Relaxed structures: Fm-3m KCl(110) on R-3m CuInO2(01-12)

3 cells of KCl(110) on 4 of CuInO2(01-12), with [001] along [01-1-1]; the film is strained by −0.3% and −2.4% in the plane and +0.7% along its normal. The learned potential PET-MAD placed the film on the substrate, for up to three pairs of terminations. DFT then relaxed up to 6 Å on each side of the interface, with the rest of the substrate held and the rest of the film rigid, and the same atoms of each slab alone.

The interface (27 Cl, 36 Cu, 36 In, 27 K and 72 O atoms), relaxed in r2SCAN+rVV10:
198
Lattice="0 6.0915 0 -13.1971 0 0 0 0 56" pbc="T T F"
O -9.898 0.641 6.747
O -6.599 0.641 6.747
O -3.299 0.641 6.747
O 0 0.641 6.747
In -11.548 1.771 7.348
In -8.248 1.771 7.348
In -4.949 1.771 7.348
In -1.65 1.771 7.348
Cu -9.897 5.005 7.344
Cu -6.598 5.005 7.344
Cu -3.299 5.005 7.344
Cu 0.001 5.005 7.344
O -9.897 3.211 7.771
O -6.598 3.211 7.771
O -3.299 3.211 7.771
O 0.001 3.211 7.771
O -11.548 1.597 9.496
O -8.248 1.597 9.496
O -4.949 1.597 9.496
O -1.65 1.597 9.496
In -9.898 2.924 9.959
In -6.599 2.924 9.959
In -3.3 2.924 9.959
In 0 2.924 9.959
Cu -11.545 5.954 10.059
Cu -8.246 5.954 10.059
Cu -4.947 5.954 10.059
Cu -1.647 5.954 10.059
O -11.548 4.205 10.554
O -8.248 4.205 10.554
O -4.949 4.205 10.554
O -1.65 4.205 10.554
O -9.898 2.47 12.106
O -6.599 2.47 12.106
O -3.299 2.47 12.106
O 0 2.47 12.106
Cu -9.898 0.731 12.679
Cu -6.599 0.731 12.679
Cu -3.299 0.731 12.679
Cu 0 0.731 12.679
In -11.547 3.776 12.679
In -8.248 3.776 12.679
In -4.949 3.776 12.679
In -1.65 3.776 12.679
O -9.898 5.083 13.252
O -6.599 5.083 13.252
O -3.299 5.083 13.252
O 0 5.083 13.252
O -11.547 3.364 14.82
O -8.248 3.364 14.82
O -4.949 3.364 14.82
O -1.65 3.364 14.82
Cu -11.547 1.624 15.393
Cu -8.248 1.624 15.393
Cu -4.949 1.624 15.393
Cu -1.65 1.624 15.393
In -9.898 4.67 15.393
In -6.599 4.67 15.393
In -3.299 4.67 15.393
In 0 4.67 15.393
O -11.547 5.976 15.966
O -8.248 5.976 15.966
O -4.949 5.976 15.966
O -1.65 5.976 15.966
O -9.898 4.257 17.534
O -6.599 4.257 17.534
O -3.299 4.257 17.534
O 0 4.257 17.534
Cu -9.898 2.518 18.107
Cu -6.599 2.518 18.107
Cu -3.299 2.518 18.107
Cu 0 2.518 18.107
In -11.547 5.563 18.107
In -8.248 5.563 18.107
In -4.949 5.563 18.107
In -1.65 5.563 18.107
O -9.898 0.778 18.68
O -6.599 0.778 18.68
O -3.299 0.778 18.68
O 0 0.778 18.68
O -11.547 5.151 20.248
O -8.248 5.151 20.248
O -4.949 5.151 20.248
O -1.65 5.151 20.248
In -9.898 0.365 20.821
In -6.599 0.365 20.821
In -3.299 0.365 20.821
In 0 0.365 20.821
Cu -11.547 3.411 20.821
Cu -8.248 3.411 20.821
Cu -4.949 3.411 20.821
Cu -1.65 3.411 20.821
O -11.547 1.672 21.394
O -8.248 1.672 21.394
O -4.949 1.672 21.394
O -1.65 1.672 21.394
O -9.898 6.044 22.962
O -6.599 6.044 22.962
O -3.299 6.044 22.962
O 0 6.044 22.962
In -11.547 1.259 23.535
In -8.248 1.259 23.535
In -4.949 1.259 23.535
In -1.65 1.259 23.535
Cu -9.898 4.304 23.535
Cu -6.599 4.304 23.535
Cu -3.299 4.304 23.535
Cu 0 4.304 23.535
O -9.898 2.565 24.108
O -6.599 2.565 24.108
O -3.299 2.565 24.108
O 0 2.565 24.108
O -8.241 0.841 25.673
O -4.949 0.831 25.684
O -1.658 0.841 25.673
O -11.548 0.872 25.66
In -9.882 2.167 26.222
In -0.017 2.166 26.222
Cu -11.548 5.227 26.186
In -6.593 2.142 26.264
In -3.306 2.142 26.264
Cu -8.231 5.199 26.262
Cu -4.949 5.187 26.286
Cu -1.667 5.199 26.262
O -11.548 3.479 26.687
O -8.228 3.452 26.809
O -1.67 3.451 26.81
O -4.949 3.438 26.851
O -6.624 1.697 28.424
O -3.275 1.696 28.425
O -13.153 1.772 28.356
O -9.943 1.773 28.354
Cu -13.123 6.057 28.659
Cu -9.971 6.058 28.655
In -11.548 3.199 28.806
Cu -6.649 5.987 28.814
Cu -3.252 5.987 28.816
In -4.949 3.038 29.006
In -8.26 3.075 28.972
In -1.639 3.073 28.972
O -13.185 4.374 29.358
O -9.911 4.376 29.354
O -6.615 4.302 29.541
O -3.283 4.302 29.545
Cl -4.957 2.147 31.521
Cl -9.005 2.225 31.484
Cl -0.917 2.223 31.485
K -4.96 5.221 31.576
K -9.126 5.298 31.639
K -0.823 5.296 31.629
K -11.564 2.254 33.541
Cl -11.57 5.299 33.638
K -7.073 2.238 33.813
K -2.85 2.237 33.818
Cl -7.086 5.282 33.881
Cl -2.845 5.281 33.886
Cl -9.405 2.246 35.905
Cl -0.523 2.246 35.908
Cl -4.965 2.243 36.048
K -9.394 5.292 35.959
K -0.537 5.291 35.962
K -4.966 5.289 36.07
K -11.564 2.246 38.198
K -7.165 2.246 38.198
K -2.766 2.246 38.198
Cl -11.564 5.292 38.198
Cl -7.165 5.292 38.198
Cl -2.766 5.292 38.198
Cl -9.364 2.246 40.419
Cl -4.965 2.246 40.419
Cl -0.566 2.246 40.419
K -9.364 5.292 40.419
K -4.965 5.292 40.419
K -0.566 5.292 40.419
K -11.564 2.246 42.64
K -7.165 2.246 42.64
K -2.766 2.246 42.64
Cl -11.564 5.292 42.64
Cl -7.165 5.292 42.64
Cl -2.766 5.292 42.64
Cl -9.364 2.246 44.862
Cl -4.965 2.246 44.862
Cl -0.566 2.246 44.862
K -9.364 5.292 44.862
K -4.965 5.292 44.862
K -0.566 5.292 44.862
K -11.559 2.249 47.111
K -7.159 2.249 47.111
K -2.76 2.249 47.111
Cl -11.566 5.296 47.104
Cl -7.167 5.296 47.104
Cl -2.768 5.296 47.104
K -9.369 5.291 49.21
K -4.97 5.291 49.21
K -0.571 5.291 49.21
Cl -9.356 2.245 49.264
Cl -4.957 2.245 49.264
Cl -0.558 2.245 49.264

The strained slab of Fm-3m KCl(110) alone (27 Cl and 27 K atoms), relaxed in r2SCAN+rVV10:
54
Lattice="0 6.0915 0 -13.1971 0 0 0 0 30.72" pbc="T T F"
Cl -9.357 2.242 6.516
Cl -4.957 2.248 6.515
Cl -0.556 2.26 6.515
K -9.37 5.285 6.586
K -4.969 5.288 6.589
K -0.571 5.311 6.586
K -11.56 2.255 8.665
K -7.16 2.25 8.664
K -2.759 2.26 8.662
Cl -11.57 5.3 8.702
Cl -7.167 5.301 8.701
Cl -2.77 5.306 8.705
Cl -9.363 2.259 10.921
Cl -4.965 2.253 10.922
Cl -0.565 2.258 10.921
K -9.37 5.298 10.934
K -4.969 5.3 10.945
K -0.57 5.305 10.945
K -11.566 2.254 13.14
K -7.167 2.254 13.14
K -2.767 2.254 13.14
Cl -11.566 5.3 13.14
Cl -7.167 5.3 13.14
Cl -2.767 5.3 13.14
Cl -9.366 2.254 15.361
Cl -4.967 2.254 15.361
Cl -0.568 2.254 15.361
K -9.366 5.3 15.361
K -4.967 5.3 15.361
K -0.568 5.3 15.361
K -11.566 2.254 17.582
K -7.167 2.254 17.582
K -2.767 2.254 17.582
Cl -11.566 5.3 17.582
Cl -7.167 5.3 17.582
Cl -2.767 5.3 17.582
Cl -9.366 2.254 19.803
Cl -4.967 2.254 19.803
Cl -0.568 2.254 19.803
K -9.366 5.3 19.803
K -4.967 5.3 19.803
K -0.568 5.3 19.803
Cl -11.568 5.304 22.046
Cl -7.168 5.304 22.046
Cl -2.769 5.304 22.046
K -11.56 2.256 22.053
K -7.161 2.256 22.053
K -2.762 2.256 22.053
Cl -9.358 2.253 24.205
Cl -4.959 2.253 24.205
Cl -0.559 2.253 24.205
K -9.37 5.298 24.152
K -4.971 5.298 24.152
K -0.572 5.298 24.152
